Relaxed structures from a DFT study of a free-standing (10-10) film of 6 cation layers cut from wurtzite (P63mc) ZnO; 2×1 cell, with 2 HF taken up on each face per 34 Å² cell

They can include metastable forms, forms that only their symmetry keeps from distorting, and reference structures, such as a clean host or a free molecule. Many lattices were held, and may come from another functional. Learned potentials proposed many of the starting structures, and made any amorphous part.

A film (4 F, 4 H, 24 O and 24 Zn atoms), relaxed in r2SCAN+rVV10:
56
Lattice="6.4613 0 0 0 5.2 0 0 0 31.9" pbc="T T F"
F 0 3.836 7.007
F 3.231 3.836 7.007
H 0.003 2.513 7.674
H 3.234 2.513 7.674
Zn 0.004 5.106 8.376
Zn 3.234 5.106 8.376
O 0.004 1.881 8.482
O 3.235 1.881 8.482
Zn 1.62 2.613 9.425
Zn 4.85 2.613 9.425
O 1.619 4.568 9.421
O 4.85 4.568 9.421
O 1.621 1.969 11.271
O 4.852 1.969 11.271
Zn 1.621 5.188 11.271
Zn 4.852 5.188 11.271
Zn 0.006 2.595 12.216
Zn 3.236 2.595 12.216
O 0.005 4.569 12.218
O 3.236 4.569 12.218
O 0.006 1.965 14.078
O 3.237 1.965 14.078
Zn 0.006 5.187 14.082
Zn 3.237 5.187 14.082
Zn 1.622 2.587 15.015
Zn 4.852 2.587 15.015
O 1.622 4.563 15.019
O 4.852 4.563 15.019
O 1.621 1.961 16.88
O 4.852 1.961 16.88
Zn 1.622 5.185 16.885
Zn 4.852 5.185 16.885
Zn 0.006 2.583 17.817
Zn 3.237 2.584 17.817
O 0.006 4.561 17.821
O 3.237 4.561 17.821
O 0.004 1.96 19.68
O 3.235 1.96 19.68
Zn 0.005 5.186 19.684
Zn 3.236 5.186 19.684
Zn 1.62 2.577 20.629
Zn 4.85 2.577 20.629
O 1.62 4.558 20.628
O 4.851 4.558 20.628
O 1.616 1.953 22.478
O 4.846 1.953 22.478
Zn 1.617 5.198 22.476
Zn 4.848 5.198 22.476
O 0.002 4.465 23.418
O 3.233 4.465 23.418
Zn 0.001 2.491 23.523
Zn 3.231 2.49 23.523
H 0 5.097 24.226
H 3.231 5.097 24.226
F 3.223 1.221 24.893
F 6.454 1.221 24.893

A film (4 F, 4 H, 24 O and 24 Zn atoms), relaxed in r2SCAN+rVV10:
56
Lattice="6.4613 0 0 0 5.2 0 0 0 32.3" pbc="T T F"
F 0.009 3.816 6.986
F 3.241 3.816 6.986
H 0.008 2.492 7.652
H 3.241 2.492 7.652
Zn 0.009 5.085 8.356
Zn 3.241 5.085 8.357
O 0.009 1.86 8.46
O 3.241 1.86 8.461
Zn 1.624 2.593 9.401
Zn 4.855 2.593 9.404
O 1.625 4.548 9.399
O 4.856 4.548 9.401
O 1.626 1.956 11.25
Zn 1.627 5.176 11.246
Zn 4.858 5.176 11.248
O 4.857 1.956 11.252
Zn 0.012 2.585 12.194
Zn 3.24 2.585 12.194
O 0.012 4.559 12.195
O 3.241 4.559 12.193
O 0.015 1.961 14.057
O 3.241 1.961 14.056
Zn 0.016 5.184 14.056
Zn 3.242 5.185 14.053
Zn 1.628 2.586 14.997
Zn 4.859 2.587 14.987
O 1.63 4.561 14.992
O 4.858 4.561 14.985
Zn 4.855 5.188 16.846
O 1.628 1.963 16.864
O 4.858 1.962 16.85
Zn 1.634 5.187 16.855
Zn 0.007 2.585 17.791
Zn 3.249 2.587 17.793
O 0.01 4.56 17.773
O 3.248 4.563 17.79
Zn 0.004 5.187 19.628
O 3.258 1.965 19.659
O 6.453 1.963 19.66
Zn 3.251 5.19 19.657
Zn 1.627 2.587 20.569
Zn 4.854 2.586 20.63
O 1.624 4.56 20.554
O 4.863 4.563 20.595
O 1.619 1.942 22.409
Zn 1.491 5.199 22.402
Zn 4.998 5.199 22.446
O 4.85 1.954 22.515
F 3.242 4.482 23.152
Zn 3.225 2.414 23.443
O 0.026 4.515 23.416
Zn 0.036 2.613 23.471
H 0.183 0.553 24.757
O 0.259 1.484 25.073
F 2.706 2.147 25.186
H 1.219 1.64 25.314

A film (4 F, 4 H, 24 O and 24 Zn atoms), relaxed in r2SCAN+rVV10:
56
Lattice="6.4613 0 0 0 5.2 0 0 0 32.8" pbc="T T F"
H 2.017 4.254 7.003
F 0.527 4.748 7.128
O 2.977 4.1 7.244
H 3.054 3.168 7.557
Zn 3.202 0.022 8.853
O 3.211 1.924 8.904
Zn 0.012 5.021 8.872
F 6.456 1.887 9.177
O 4.849 4.562 9.804
Zn 1.746 2.608 9.92
Zn 4.699 2.608 9.876
O 1.617 4.55 9.91
O 4.836 1.969 11.728
Zn 4.847 5.192 11.689
O 1.615 1.965 11.767
Zn 1.61 5.193 11.75
Zn 3.233 2.59 12.696
Zn 6.449 2.594 12.665
O 3.246 4.566 12.657
O 6.442 4.569 12.66
O 6.456 1.964 14.532
Zn 3.232 5.185 14.525
Zn 6.454 5.188 14.526
O 3.227 1.96 14.55
Zn 1.606 2.586 15.474
Zn 4.847 2.587 15.474
O 1.613 4.562 15.456
O 4.842 4.56 15.463
O 1.611 1.961 17.341
O 4.842 1.96 17.335
Zn 1.617 5.185 17.324
Zn 4.838 5.186 17.325
O 6.458 4.558 18.247
Zn 3.231 2.586 18.272
Zn 6.453 2.583 18.274
O 3.229 4.562 18.266
O 3.244 1.963 20.138
O 6.44 1.96 20.141
Zn 3.238 5.188 20.134
Zn 6.452 5.185 20.103
Zn 1.614 2.585 21.049
O 1.61 4.557 21.031
Zn 4.839 2.584 21.11
O 4.85 4.56 21.071
O 1.61 1.937 22.888
Zn 1.48 5.194 22.879
Zn 4.989 5.194 22.923
O 4.839 1.949 22.994
F 3.232 4.474 23.621
Zn 3.215 2.406 23.926
Zn 0.026 2.609 23.946
O 0.015 4.511 23.896
H 0.174 0.554 25.242
O 0.249 1.486 25.555
F 2.697 2.147 25.671
H 1.209 1.643 25.797
